Relaxed point defects in SiSc4Mg11 (P21/m)

Each is one defect in a periodic cell, named by the atoms that it adds and removes. Nearby atoms may have rearranged, and its site needn't be the most stable one. Unless it was free, the lattice is the bulk crystal's, which may come from another functional.

One interstitial H atom (HMg88Sc32Si8, net moment 1.1 μB), relaxed in r2SCAN with the lattice free:
129
Lattice="0 -6.7089 0 -10.3757 0 0.0046 3.7396 16.7723 -42.1652" pbc="T T T"
Si -4.8 10.903 -41.887
Si 0.383 10.897 -41.891
Si -4.8 14.254 -41.887
Si 0.383 14.26 -41.891
Sc -2.064 10.895 -40.701
Sc 3.121 10.921 -40.717
Sc 3.121 14.235 -40.717
Sc -2.064 14.261 -40.701
H -6.656 12.578 -39.782
Sc -4.637 9.224 -39.728
Sc 0.602 9.224 -39.733
Sc -4.625 12.578 -39.72
Sc 0.512 12.578 -39.735
Sc -2.011 9.224 -37.853
Sc 3.188 12.578 -37.865
Sc 3.176 9.224 -37.818
Sc -2.016 12.578 -37.812
Sc -4.595 10.9 -36.964
Sc 0.589 10.904 -36.983
Sc -4.595 14.257 -36.964
Sc 0.589 14.253 -36.983
Mg -7.195 7.538 -35.031
Mg -2.003 7.557 -35.034
Mg -7.195 10.91 -35.031
Mg -2.003 10.891 -35.034
Mg -4.607 9.224 -34.159
Mg 0.592 9.224 -34.171
Mg -4.594 12.578 -34.159
Mg 0.581 12.578 -34.169
Mg -7.197 9.224 -32.237
Mg -2.008 9.224 -32.244
Mg -7.196 12.578 -32.243
Mg -2.007 12.578 -32.24
Mg -4.604 7.547 -31.472
Mg 0.585 7.546 -31.479
Mg -4.604 10.901 -31.472
Mg 0.585 10.901 -31.479
Mg -7.199 7.545 -29.54
Mg -2.011 7.547 -29.541
Mg -7.199 10.903 -29.54
Mg -2.011 10.9 -29.541
Mg -4.606 5.869 -28.781
Mg 0.581 5.869 -28.786
Mg -4.607 9.224 -28.781
Mg 0.582 9.224 -28.787
Mg -7.202 5.869 -26.855
Mg -2.014 5.869 -26.855
Mg -7.202 9.224 -26.855
Mg -2.014 9.224 -26.856
Mg -4.609 4.192 -26.083
Mg 0.579 4.192 -26.086
Mg -4.609 7.546 -26.083
Mg 0.579 7.547 -26.086
Mg -7.204 4.192 -24.161
Mg -2.016 4.192 -24.163
Mg -7.204 7.546 -24.161
Mg -2.016 7.547 -24.163
Mg -4.611 5.869 -23.391
Mg 0.576 5.869 -23.394
Mg -4.611 9.224 -23.392
Mg 0.577 9.224 -23.395
Mg -7.206 2.515 -21.471
Mg -2.018 2.515 -21.473
Mg -7.206 5.869 -21.471
Mg -2.018 5.869 -21.473
Mg -4.613 4.193 -20.7
Mg 0.575 4.192 -20.703
Mg -4.613 7.546 -20.7
Mg 0.575 7.547 -20.703
Mg -7.208 0.838 -18.779
Mg -2.02 0.838 -18.782
Mg -7.208 4.192 -18.779
Mg -2.02 4.192 -18.782
Mg -4.615 2.515 -18.011
Mg 0.573 2.515 -18.013
Mg -4.615 5.869 -18.011
Mg 0.573 5.869 -18.013
Mg -7.211 2.515 -16.087
Mg -2.023 2.515 -16.09
Mg -7.211 5.869 -16.087
Mg -2.023 5.869 -16.09
Mg -4.618 0.838 -15.317
Mg 0.57 0.838 -15.319
Mg -4.618 4.192 -15.317
Mg 0.57 4.192 -15.319
Mg -7.213 0.838 -13.388
Mg -2.025 0.838 -13.391
Mg -7.213 4.192 -13.388
Mg -2.025 4.192 -13.391
Mg -4.62 -0.84 -12.631
Mg 0.568 -0.84 -12.634
Mg -4.62 2.515 -12.631
Mg 0.568 2.515 -12.634
Mg -7.215 -0.84 -10.695
Mg -2.028 -0.84 -10.699
Mg -7.215 2.515 -10.696
Mg -2.027 2.515 -10.699
Mg -4.622 -2.517 -9.929
Mg 0.566 -2.516 -9.932
Mg -4.622 0.838 -9.929
Mg 0.566 0.837 -9.932
Mg -7.216 -2.517 -8.006
Mg -2.029 -2.517 -8.012
Mg -7.216 0.838 -8.006
Mg -2.029 0.838 -8.012
Mg -4.624 -0.84 -7.138
Mg 0.565 -0.84 -7.141
Mg -4.624 2.515 -7.137
Mg 0.564 2.515 -7.141
Sc -7.218 -4.194 -5.192
Sc -2.029 -4.194 -5.199
Sc -7.217 -0.84 -5.192
Sc -2.029 -0.84 -5.201
Sc -9.807 -2.516 -4.335
Sc -4.62 -2.517 -4.336
Sc -9.807 0.837 -4.335
Sc -4.62 0.838 -4.336
Sc -2.026 -2.513 -2.451
Sc -2.026 0.834 -2.451
Sc -7.212 -2.517 -2.441
Sc -7.212 0.838 -2.441
Sc -9.766 -4.194 -1.479
Sc -4.575 -4.194 -1.47
Sc -9.766 -0.84 -1.471
Sc -4.58 -0.84 -1.476
Si -7.025 -4.194 -0.285
Si -1.851 -4.194 -0.302
Si -7.033 -0.84 -0.281
Si -1.842 -0.84 -0.293
